Relaxed surfaces of Ag7Ga (P4/mmm)

Miller indices refer to the conventional cell with roughly a = 5.8 Å, c = 4.1 Å. A slab's termination, or an adsorbate's site, needn't be the most stable one. Unless it was free, the lattice is the bulk crystal's, which may come from another functional.

A (201) slab (28 Ag and 4 Ga atoms), relaxed in r2SCAN:
32
Lattice="5.7767 0 0 0 10.0316 0 0 0 21.5055" pbc="T T F"
Ag 0 1.698 7.187
Ga 2.888 1.657 7.206
Ag 1.466 4.175 7.216
Ag 4.31 4.175 7.216
Ag 0 6.726 7.203
Ag 1.46 9.237 7.209
Ag 4.317 9.237 7.209
Ag 2.888 6.684 7.269
Ag 0 0.043 9.571
Ag 2.888 0.026 9.589
Ag 1.454 2.54 9.568
Ag 4.322 2.54 9.568
Ag 0 5.048 9.564
Ga 2.888 5.031 9.575
Ag 1.45 7.555 9.594
Ag 4.327 7.555 9.594
Ag 1.454 0.864 11.937
Ag 4.322 0.864 11.937
Ag 0 3.362 11.935
Ag 2.888 3.379 11.916
Ag 1.45 5.882 11.912
Ag 4.327 5.882 11.912
Ag 0 8.389 11.942
Ga 2.888 8.406 11.93
Ag 2.888 6.753 14.236
Ag 0 1.707 14.319
Ga 2.888 1.748 14.3
Ag 1.46 4.2 14.296
Ag 4.317 4.2 14.296
Ag 0 6.71 14.302
Ag 1.466 9.261 14.29
Ag 4.31 9.261 14.29

A (201) slab with H2O added as an adsorbate (56 Ag, 8 Ga, 2 H and 1 O atoms), relaxed in r2SCAN with the first 32 atoms held:
67
Lattice="-11.5533 0 0 -5.7767 -10.0316 0 0 0 21.5055" pbc="T T F"
Ag -11.553 -8.334 5.937
Ag -5.777 -8.334 5.937
Ga -14.442 -8.374 5.956
Ga -8.665 -8.374 5.956
Ag -13.02 -5.856 5.966
Ag -10.087 -5.856 5.966
Ag -7.243 -5.856 5.966
Ag -4.31 -5.856 5.966
Ag -11.553 -3.305 5.953
Ag -8.665 -3.348 6.019
Ag -5.777 -3.305 5.953
Ag -2.888 -3.348 6.019
Ag -10.094 -0.795 5.959
Ag -7.236 -0.795 5.959
Ag -4.317 -0.795 5.959
Ag -1.46 -0.795 5.959
Ag -14.442 -10.006 8.339
Ag -11.553 -9.988 8.321
Ag -8.665 -10.006 8.339
Ag -5.777 -9.988 8.321
Ag -13.008 -7.491 8.318
Ag -10.099 -7.491 8.318
Ag -7.231 -7.491 8.318
Ag -4.322 -7.491 8.318
Ag -11.553 -4.984 8.314
Ga -8.665 -5.001 8.325
Ag -5.777 -4.984 8.314
Ga -2.888 -5.001 8.325
Ag -10.104 -2.477 8.344
Ag -7.226 -2.477 8.344
Ag -4.327 -2.477 8.344
Ag -1.45 -2.477 8.344
Ag -15.876 -9.169 10.691
Ag -13.006 -9.172 10.693
Ag -10.098 -9.168 10.68
Ag -7.231 -9.169 10.682
Ag -14.44 -6.658 10.661
Ag -11.55 -6.675 10.687
Ag -8.663 -6.659 10.674
Ag -5.779 -6.676 10.683
Ag -13.003 -4.15 10.683
Ag -10.1 -4.161 10.661
Ag -7.226 -4.162 10.659
Ag -4.322 -4.151 10.677
Ag -11.549 -1.645 10.699
Ga -8.661 -1.636 10.711
Ag -5.779 -1.645 10.695
Ga -2.888 -1.65 10.744
Ag -13.003 -5.87 13.033
Ag -10.091 -5.851 13.049
Ag -4.325 -5.871 13.026
Ag -11.53 -3.333 13.041
Ag -8.659 -3.289 12.989
Ag -5.79 -3.333 13.04
Ag -2.88 -3.287 13.024
Ag -10.083 -0.769 13.049
Ag -4.316 -0.759 13.029
Ag -1.457 -0.758 13.034
Ga -14.44 -8.307 13.06
Ag -11.547 -8.337 13.085
Ga -8.664 -8.305 13.062
Ag -5.779 -8.337 13.085
Ag -7.23 -5.848 13.053
Ag -7.234 -0.773 13.056
O -3.053 -3.43 15.589
H -3.611 -4.21 15.685
H -3.642 -2.688 15.769

A (201) slab with NH3 added as an adsorbate (56 Ag, 8 Ga, 3 H and 1 N atoms), relaxed in r2SCAN with the first 32 atoms held:
68
Lattice="-11.5533 0 0 -5.7767 -10.0316 0 0 0 21.5055" pbc="T T F"
Ag -11.553 -8.334 5.937
Ag -5.777 -8.334 5.937
Ga -14.442 -8.374 5.956
Ga -8.665 -8.374 5.956
Ag -13.02 -5.856 5.966
Ag -10.087 -5.856 5.966
Ag -7.243 -5.856 5.966
Ag -4.31 -5.856 5.966
Ag -11.553 -3.305 5.953
Ag -8.665 -3.348 6.019
Ag -5.777 -3.305 5.953
Ag -2.888 -3.348 6.019
Ag -10.094 -0.795 5.959
Ag -7.236 -0.795 5.959
Ag -4.317 -0.795 5.959
Ag -1.46 -0.795 5.959
Ag -14.442 -10.006 8.339
Ag -11.553 -9.988 8.321
Ag -8.665 -10.006 8.339
Ag -5.777 -9.988 8.321
Ag -13.008 -7.491 8.318
Ag -10.099 -7.491 8.318
Ag -7.231 -7.491 8.318
Ag -4.322 -7.491 8.318
Ag -11.553 -4.984 8.314
Ga -8.665 -5.001 8.325
Ag -5.777 -4.984 8.314
Ga -2.888 -5.001 8.325
Ag -10.104 -2.477 8.344
Ag -7.226 -2.477 8.344
Ag -4.327 -2.477 8.344
Ag -1.45 -2.477 8.344
Ag -15.876 -9.171 10.692
Ag -13.007 -9.171 10.692
Ag -10.098 -9.169 10.675
Ag -7.232 -9.17 10.676
Ag -14.441 -6.658 10.656
Ag -11.549 -6.676 10.681
Ag -8.665 -6.663 10.676
Ag -5.781 -6.677 10.68
Ag -10.099 -4.166 10.653
Ag -7.229 -4.166 10.655
Ag -13.011 -4.145 10.692
Ag -4.318 -4.145 10.692
Ag -11.549 -1.645 10.691
Ga -8.665 -1.641 10.707
Ag -5.781 -1.645 10.692
Ga -2.888 -1.67 10.767
Ag -12.997 -5.886 13.02
Ag -4.332 -5.888 13.017
Ag -11.519 -3.336 13.026
Ag -8.664 -3.295 12.991
Ag -5.808 -3.336 13.029
Ag -4.322 -0.754 13.02
Ag -1.452 -0.756 13.023
Ga -14.441 -8.314 13.056
Ag -11.547 -8.342 13.088
Ga -8.665 -8.31 13.062
Ag -5.782 -8.343 13.088
Ag -10.094 -5.853 13.052
Ag -7.235 -5.853 13.052
Ag -2.887 -3.293 13.07
Ag -10.087 -0.775 13.052
Ag -7.241 -0.775 13.053
N -2.887 -3.441 15.457
H -3.185 -4.356 15.774
H -1.959 -3.269 15.825
H -3.515 -2.751 15.852
